Relaxed crystal structures

TaSbO4 (Pnna), relaxed in r2SCAN+rVV10:
{"group": "Pnna", "cell": {"a": 5.54, "b": 11.833, "c": 4.937}, "sites": [["Ta", "4d", 0.1244, 0.25, 0.25], ["Sb", "4c", 0.25, 0, 0.7003], ["O", "8e", 0.0805, 0.0951, 0.4188], ["O", "8e", 0.1499, 0.6974, 0.508]]}

BiVO4 (Pnna), relaxed in r2SCAN+rVV10:
{"group": "Pnna", "cell": {"a": 5.687, "b": 11.044, "c": 4.847}, "sites": [["V", "4d", 0.174, 0.25, 0.25], ["Bi", "4c", 0.25, 0, 0.7277], ["O", "8e", 0.0867, 0.102, 0.4028], ["O", "8e", 0.1445, 0.6966, 0.4926]]}

BiTaO4 (I41/amd), relaxed in r2SCAN+rVV10:
{"group": "I4_1/amd", "origin": 2, "cell": {"a": 7.42, "c": 6.786}, "sites": [["Bi", "4a", 0, 0.75, 0.125], ["Ta", "4b", 0, 0.25, 0.375], ["O", "16h", 0, 0.0599, 0.1993]]}

TaSbO4 (I41/amd), relaxed in r2SCAN+rVV10:
{"group": "I4_1/amd", "origin": 2, "cell": {"a": 7.259, "c": 6.765}, "sites": [["Sb", "4a", 0, 0.75, 0.125], ["Ta", "4b", 0, 0.25, 0.375], ["O", "16h", 0, 0.055, 0.1994]]}

VSbO4 (Pnna), relaxed in r2SCAN+rVV10:
{"group": "Pnna", "cell": {"a": 5.493, "b": 11.279, "c": 4.748}, "sites": [["V", "4d", 0.1549, 0.25, 0.25], ["Sb", "4c", 0.25, 0, 0.7072], ["O", "8e", 0.0789, 0.0988, 0.4122], ["O", "8e", 0.1588, 0.701, 0.4998]]}

YTaO4 (I41/amd), relaxed in r2SCAN+rVV10:
{"group": "I4_1/amd", "origin": 2, "cell": {"a": 7.228, "c": 6.654}, "sites": [["Y", "4a", 0, 0.75, 0.125], ["Ta", "4b", 0, 0.25, 0.375], ["O", "16h", 0, 0.057, 0.194]]}
